Relaxed point defects in Na2Mg5Al4P8 (P1)

Each is one defect in a periodic cell, named by the atoms that it adds and removes. Nearby atoms may have rearranged, and its site needn't be the most stable one. Unless it was free, the lattice is the bulk crystal's, which may come from another functional.

Al in place of one P atom (Al13Mg15Na6P23, charge -2), relaxed in r2SCAN:
57
Lattice="-7.0835 -0.0174 6.7991 0.009 -8.2673 6.8541 6.9833 8.1314 6.7253" pbc="T T T"
P 0.374 0.941 1.903
Al -0.524 -1.148 2.549
Al 0.506 1.128 4.293
Mg -2.944 -1.031 4.401
P -0.542 -0.873 4.923
P 2.82 1.103 4.93
P -0.697 -5.202 5.102
Mg 0.67 -2.96 5.435
Na -1.814 0.959 6.804
Na 1.657 3.069 6.761
Mg 5.166 4.946 6.791
Mg -1.938 -3.237 7.058
Al 0.654 -2.953 8.248
P 4.186 6.866 8.436
P -2.974 -1.246 8.53
P -2.998 3.038 8.545
P 4.006 3.043 8.532
P -3.112 -5.121 8.608
P 0.639 5.194 8.599
P 0.379 0.955 8.733
Mg 2.83 0.713 8.993
Mg -4.263 0.852 9.089
Mg -0.615 -5.079 9.23
Al 2.982 -3.202 9.198
Al 2.929 5.028 9.242
Al -4.258 -3.118 9.308
Al -0.673 -1.128 9.309
Mg -0.618 3.145 9.259
Al -2.992 -5.261 11.04
Mg 0.652 -3.091 11.047
Al -3.03 2.946 10.971
Al 4.05 2.865 10.969
Mg 4.103 -1.133 11.145
Al 0.501 0.999 11.112
Mg -3.029 -1.034 11.171
Mg 0.604 5.105 11.315
P -4.179 -7.172 11.735
P -3.987 -3.271 11.743
P 2.832 0.98 11.665
P 3.07 4.867 11.731
P 3.099 -3.313 11.784
P -0.601 -1 11.809
P -0.751 -5.169 11.908
P -0.776 2.993 11.86
Mg -1.696 -3.038 13.466
Na -1.826 0.931 13.598
Na 5.198 0.876 13.565
Na 1.622 2.896 13.563
Na -5.322 -5.447 13.705
P 0.521 5.135 15.142
P -2.746 -1.357 15.273
P 0.373 0.9 15.484
Mg 2.811 0.711 15.825
Al -0.553 -1.153 16.144
Mg -0.612 3.156 16.102
Al 0.482 0.988 17.882
P -0.568 -1.02 18.571

Al in place of one P atom (Al13Mg15Na6P23, charge -1, atomic moments summing to 0.3 μB), relaxed in r2SCAN:
57
Lattice="-7.0835 -0.0174 6.7991 0.009 -8.2673 6.8541 6.9833 8.1314 6.7253" pbc="T T T"
P 0.396 0.983 1.885
Al -0.526 -1.112 2.542
Al 0.518 1.148 4.277
Mg -2.936 -1.019 4.373
P -0.532 -0.853 4.927
P 2.816 1.13 4.931
P -0.711 -5.235 5.103
Mg 0.608 -3.021 5.259
Na -1.812 0.955 6.79
Na 1.675 3.067 6.756
Mg 5.203 4.954 6.81
Mg -2.01 -3.178 6.993
Al 0.693 -2.869 8.203
P 4.196 6.881 8.417
P -2.965 3.045 8.534
P 3.995 3.04 8.534
P -3.097 -5.084 8.585
P -3.005 -1.246 8.558
P 0.645 5.164 8.588
P 0.365 0.826 8.75
Mg 2.83 0.727 9.025
Mg -4.246 0.876 9.095
Mg -0.644 -5.064 9.21
Al 3.033 -3.21 9.246
Al 2.939 5.039 9.227
Al -4.274 -3.116 9.324
Mg -0.576 3.08 9.258
Al -0.775 -1.178 9.417
Al -2.993 -5.244 11.019
Al -2.995 2.944 10.977
Al 4.035 2.865 10.974
Mg 0.7 -3.019 11.138
Al 0.496 0.952 11.143
Mg 4.123 -1.116 11.166
Mg -3.096 -1.034 11.239
Mg 0.609 5.088 11.295
P -4.156 -7.162 11.711
P 2.824 0.976 11.685
P 3.075 4.881 11.721
P -0.722 -5.119 11.833
P -4.016 -3.286 11.768
P 3.133 -3.313 11.793
P -0.649 -1.014 11.87
P -0.753 2.968 11.854
Mg -1.723 -3.07 13.512
Na -1.852 0.95 13.617
Na 5.212 0.861 13.556
Na 1.612 2.908 13.567
Na -5.28 -5.43 13.661
P 0.5 5.133 15.194
P -2.773 -1.351 15.284
P 0.376 0.877 15.469
Mg 2.821 0.72 15.797
Al -0.554 -1.178 16.14
Mg -0.63 3.12 16.1
Al 0.5 0.971 17.87
P -0.546 -1.033 18.564

Al in place of one Na atom (Al13Mg15Na5P24, charge +2), loosely relaxed in r2SCAN:
57
Lattice="-7.0835 -0.0174 6.7991 0.009 -8.2673 6.8541 6.9833 8.1314 6.7253" pbc="T T T"
P 0.463 0.966 1.86
Al -0.577 -1.004 2.563
Al 0.672 1.095 4.226
Mg -2.944 -1.048 4.469
Mg 0.592 -3.038 4.644
P 2.913 1.117 4.849
P -0.519 -0.78 5.116
P -0.773 -5.171 5.207
Al -1.481 0.989 6.531
Na 1.772 3.1 6.711
Mg 5.168 5.135 6.742
Mg -2.003 -3.376 6.893
P -2.814 -1.323 8.401
P 0.196 0.865 8.427
P -3.007 3.13 8.45
P 4.017 3.102 8.471
P 0.631 5.214 8.543
P 4.183 6.939 8.499
P -3.079 -5.118 8.675
P 0.632 -3.111 8.7
P -6.466 -2.959 8.776
Mg 2.766 0.803 8.823
Mg -4.123 0.835 8.9
Mg -0.605 3.155 9.186
Al 2.917 5.067 9.229
Mg -0.639 -5.168 9.31
Al -4.162 -3.089 9.329
Al 2.964 -3.143 9.267
Al -0.619 -1.215 9.311
Al 3.978 2.901 10.911
Al -2.99 2.976 10.919
Al 0.392 1.024 11.033
Al -3.021 -5.229 11.103
Mg 4.031 -1.046 11.114
Mg -2.998 -1.028 11.17
Mg 0.588 5.091 11.238
Mg 0.663 -3.104 11.348
P 2.7 1.022 11.472
P 3.113 -3.292 11.735
P -0.586 -0.995 11.726
P 3.027 4.882 11.729
P -3.994 -3.232 11.808
P -0.758 2.984 11.786
P -4.053 -7.156 11.968
P -0.756 -5.32 12.022
Mg -1.919 -3.147 13.641
Na -1.751 0.932 13.601
Na 5.102 0.864 13.589
Na 1.614 2.854 13.575
Na -5.389 -5.171 13.69
P -2.843 -1.31 15.256
P 0.406 0.866 15.696
Mg 2.839 0.725 15.957
Mg -0.674 3.067 16.119
Al -0.614 -1.191 16.192
Al 0.477 0.933 18.101
P -0.647 -1.086 18.653

Al in place of one Na atom (Al13Mg15Na5P24, charge +1, atomic moments summing to 0.4 μB), relaxed in r2SCAN:
57
Lattice="-7.0835 -0.0174 6.7991 0.009 -8.2673 6.8541 6.9833 8.1314 6.7253" pbc="T T T"
P 0.476 0.963 1.851
Al -0.56 -1.014 2.561
Al 0.68 1.078 4.21
Mg -2.964 -0.968 4.525
Mg 0.613 -3.045 4.612
P 2.921 1.113 4.827
P -0.495 -0.82 5.077
P -0.769 -5.159 5.168
Al -1.285 0.94 6.645
Na 1.772 3.058 6.733
Mg 5.161 5.143 6.75
Mg -1.998 -3.374 6.892
P -2.8 -1.357 8.445
P 0.338 0.86 8.532
P 4.004 3.128 8.493
P -3.033 3.17 8.484
P 4.192 6.946 8.501
P 0.622 5.205 8.552
P -3.07 -5.138 8.654
P 0.631 -3.11 8.706
P -6.442 -2.969 8.74
Mg -4.079 0.832 8.813
Mg 2.838 0.822 8.924
Mg -0.615 3.136 9.191
Al 2.91 5.097 9.243
Mg -0.634 -5.174 9.326
Al -4.133 -3.118 9.341
Al 2.945 -3.14 9.31
Al -0.599 -1.215 9.337
Al 3.981 2.939 10.935
Al -3.002 2.988 10.926
Al -3.05 -5.28 11.105
Mg -2.992 -1.04 11.149
Al 0.438 1.021 11.07
Mg 4.027 -1.054 11.15
Mg 0.578 5.104 11.23
Mg 0.638 -3.131 11.373
P 2.744 1.048 11.564
P -0.574 -0.995 11.75
P 3.019 4.919 11.728
P -4.237 -7.143 11.845
P -3.99 -3.254 11.81
P 3.096 -3.289 11.786
P -0.756 2.99 11.792
P -0.755 -5.329 12.011
Mg -1.975 -3.185 13.649
Na -1.808 0.936 13.567
Na 5.113 0.873 13.577
Na 1.598 2.907 13.577
Na -5.402 -5.19 13.66
P -2.868 -1.32 15.275
P 0.326 0.867 15.555
Mg 2.768 0.728 15.919
Mg -0.685 3.077 16.077
Al -0.634 -1.19 16.158
Al 0.437 0.956 17.966
P -0.65 -1.064 18.613

One interstitial Na atom (Al24Mg30Na13P48, charge +1), relaxed in r2SCAN:
115
Lattice="-7.0441 -8.2336 6.8604 -7.0621 8.301 -6.8479 -6.9529 -8.0803 -13.5181" pbc="T T T"
Al -14.557 -0.88 -17.809
Mg -13.356 -2.867 -15.864
P -11.16 1.322 -15.481
P -10.905 -3.017 -15.379
P -14.544 -0.74 -15.371
P -14.711 -4.979 -15.271
Mg -15.864 -2.951 -13.58
Mg -8.824 -2.971 -13.575
Na -8.712 -7.065 -13.516
Na -15.79 -7.027 -13.513
Na -12.312 -4.983 -13.518
P -9.762 -1.093 -11.869
P -10.012 3.312 -11.863
P -16.78 -9.279 -11.806
P -9.726 -9.321 -11.82
P -17.03 -4.862 -11.787
P -9.982 -4.917 -11.813
P -13.347 -2.821 -11.749
P -13.593 -7.089 -11.599
P -6.52 -7.142 -11.615
Mg -18.172 -7.163 -11.275
Mg -11.133 -7.21 -11.289
Mg -11.155 1.016 -11.342
Mg -7.568 -4.95 -11.115
Mg -14.609 -4.88 -11.067
Al -11.054 -2.93 -11.09
Al -7.522 -0.955 -11.065
Al -14.563 -0.922 -11.037
Al -14.546 -9.139 -10.947
Al -9.959 -5.085 -9.358
Al -9.977 3.123 -9.396
Al -17.012 -5.02 -9.329
Al -13.467 -6.988 -9.193
Al -6.405 -7.035 -9.209
Mg -6.373 -3.002 -9.177
Mg -9.943 -0.87 -9.184
Mg -9.903 -9.079 -9.124
Mg -16.952 -9.031 -9.114
Mg -13.383 -2.909 -9.074
Mg -13.329 -11.116 -8.995
P -11.186 1.245 -8.684
P -11.156 -6.963 -8.627
P -10.936 -3.089 -8.603
P -14.562 -0.781 -8.583
P -7.5 -0.831 -8.604
P -10.874 -11.315 -8.541
P -14.535 -8.997 -8.508
P -14.767 -4.99 -8.46
P -7.712 -5.049 -8.485
P -7.728 3.164 -8.537
P -14.699 -13.215 -8.388
Na -5.281 -5.09 -6.75
Mg -8.901 -3.071 -6.785
Mg -15.888 -2.99 -6.775
Na -5.226 -0.938 -6.806
Na -8.807 1.099 -6.794
Mg -8.872 5.177 -6.813
Na -12.273 -13.274 -6.689
Na -15.832 -7.074 -6.742
Na -8.751 -7.115 -6.748
Na -12.33 -5.034 -6.75
P -9.747 -9.36 -5.054
P -9.786 -1.165 -5.079
P -10.03 3.239 -5.075
P -10.014 -4.977 -4.994
P -6.374 5.301 -5.019
P -13.357 -11.097 -4.929
P -13.387 -2.86 -4.95
P -6.322 -2.909 -4.932
P -6.551 0.999 -4.877
P -6.546 -7.176 -4.825
P -13.618 -7.138 -4.842
Mg -11.164 -7.265 -4.538
Mg -11.193 0.952 -4.55
Mg -4.084 1.009 -4.43
Mg -7.607 3.224 -4.355
Al -11.063 -11.175 -4.273
Mg -7.59 -4.985 -4.286
Mg -14.638 -4.925 -4.292
Al -11.096 -2.984 -4.281
Al -4.021 -3.033 -4.241
Al -14.617 -0.966 -4.218
Al -7.579 -1.02 -4.184
Al -10.009 3.072 -2.619
Al -2.945 3.083 -2.581
Al -9.973 -5.136 -2.54
Mg -9.876 -9.124 -2.427
Al -6.429 -7.075 -2.415
Al -13.505 -7.025 -2.45
Mg -9.979 -0.92 -2.369
Al -6.457 1.125 -2.438
Mg -13.412 -2.96 -2.27
Mg -2.93 -0.95 -2.338
Mg -6.352 -2.995 -2.234
P -11.222 1.195 -1.898
P -10.955 -11.3 -1.758
P -11.192 -7.047 -1.849
P -3.901 -3.188 -1.786
P -10.96 -3.149 -1.796
P -7.552 -0.872 -1.769
P -14.609 -0.84 -1.788
P -4.154 1.186 -1.848
P -7.727 -5.092 -1.682
Mg -8.878 -3.079 0.037
Na -8.778 -7.158 0.061
Na -12.341 -5.086 0.06
Na -5.307 -5.146 0.068
P -9.824 -9.405 1.792
P -10.018 -4.996 1.804
P -6.358 -2.956 1.842
P -6.591 -7.231 1.978
Mg -7.6 -5.018 2.525
Al -4.059 -3.071 2.493
Al -11.125 -3.017 2.511
Al -6.47 -7.129 4.388

Na in place of one Mg atom (Al24Mg29Na13P48, charge -1), relaxed in r2SCAN:
114
Lattice="-7.0441 -8.2336 6.8604 -7.0621 8.301 -6.8479 -6.9529 -8.0803 -13.5181" pbc="T T T"
Al -14.56 -0.852 -17.83
Mg -13.381 -2.869 -15.875
P -10.915 -3.039 -15.395
P -14.536 -0.708 -15.416
P -11.183 1.282 -15.43
P -14.682 -5.018 -15.332
Mg -8.828 -2.979 -13.563
Na -15.757 -2.894 -13.57
Na -8.74 -7.055 -13.528
Na -15.787 -6.99 -13.521
Na -12.329 -4.987 -13.525
P -9.759 -1.101 -11.858
P -10.019 3.3 -11.856
P -16.804 -9.267 -11.809
P -9.738 -9.311 -11.845
P -9.976 -4.906 -11.791
P -17.051 -4.918 -11.715
P -13.316 -2.813 -11.666
P -13.589 -7.082 -11.594
P -6.525 -7.108 -11.64
Mg -11.127 -7.203 -11.279
Mg -11.172 1.004 -11.34
Mg -18.189 -7.157 -11.241
Mg -14.628 -4.863 -11.059
Mg -7.55 -4.911 -11.079
Al -14.568 -9.125 -10.967
Al -11.051 -2.924 -11.04
Al -7.526 -0.955 -11.006
Al -14.613 -0.931 -10.982
Al -9.997 3.138 -9.401
Al -17.024 -5.067 -9.307
Al -9.942 -5.083 -9.329
Al -13.465 -6.983 -9.19
Al -6.41 -7.024 -9.222
Mg -9.934 -0.865 -9.166
Mg -13.377 -11.126 -9.058
Mg -9.902 -9.102 -9.122
Mg -16.969 -9.047 -9.109
Mg -6.323 -2.944 -9.065
Mg -13.371 -2.905 -9.032
P -11.194 1.249 -8.684
P -10.956 -11.298 -8.638
P -11.149 -6.968 -8.631
P -10.911 -3.091 -8.552
P -7.515 -0.812 -8.568
P -14.545 -8.999 -8.525
P -7.697 -5.043 -8.465
P -14.584 -0.786 -8.532
P -7.752 3.192 -8.527
P -14.722 -13.219 -8.412
P -14.756 -5.009 -8.437
Mg -15.916 -3 -6.776
Mg -8.848 -3.04 -6.766
Na -8.813 1.106 -6.799
Mg -8.901 5.183 -6.831
Na -12.253 -13.223 -6.682
Na -8.77 -7.153 -6.719
Na -15.813 -7.09 -6.719
Na -12.331 -5.062 -6.725
Na -5.291 -5.091 -6.736
P -9.802 -1.146 -5.087
P -10.045 3.258 -5.102
P -10.01 -4.958 -4.984
P -6.341 -2.925 -4.952
P -6.381 5.312 -5.036
P -13.339 -11.079 -4.872
P -9.799 -9.294 -4.908
P -13.383 -2.87 -4.938
P -6.586 1.003 -4.939
P -6.566 -7.19 -4.796
P -13.614 -7.136 -4.786
Mg -4.14 0.925 -4.572
Mg -11.187 0.981 -4.554
Mg -11.161 -7.231 -4.416
Mg -7.614 3.215 -4.382
Mg -7.59 -4.989 -4.271
Mg -14.645 -4.932 -4.272
Al -11.089 -2.969 -4.28
Al -4.045 -3.015 -4.298
Al -11.023 -11.187 -4.221
Al -14.616 -0.972 -4.219
Al -7.564 -1.016 -4.24
Al -9.998 3.116 -2.624
Al -2.973 3.053 -2.623
Al -9.987 -5.116 -2.521
Al -6.483 1.133 -2.525
Al -6.449 -7.092 -2.393
Al -13.499 -7.028 -2.376
Mg -9.969 -0.892 -2.392
Mg -2.919 -0.945 -2.395
Mg -9.96 -9.108 -2.297
Mg -13.413 -2.953 -2.264
Mg -6.373 -2.997 -2.276
P -11.216 1.225 -1.912
P -4.175 1.167 -1.92
P -11.203 -6.978 -1.765
P -3.919 -3.168 -1.816
P -10.958 -3.112 -1.793
P -7.553 -0.868 -1.805
P -14.604 -0.826 -1.785
P -10.925 -11.359 -1.708
P -7.734 -5.095 -1.667
Na -5.312 -5.135 0.044
Mg -8.865 -3.065 0.03
Na -8.796 -7.162 0.069
Na -12.363 -5.077 0.062
P -9.787 -9.423 1.773
P -10.048 -5.012 1.781
P -6.416 -2.949 1.772
P -6.588 -7.228 1.974
Mg -7.63 -5.024 2.493
Al -4.109 -3.062 2.464
Al -11.134 -3.023 2.498
Al -6.464 -7.117 4.384
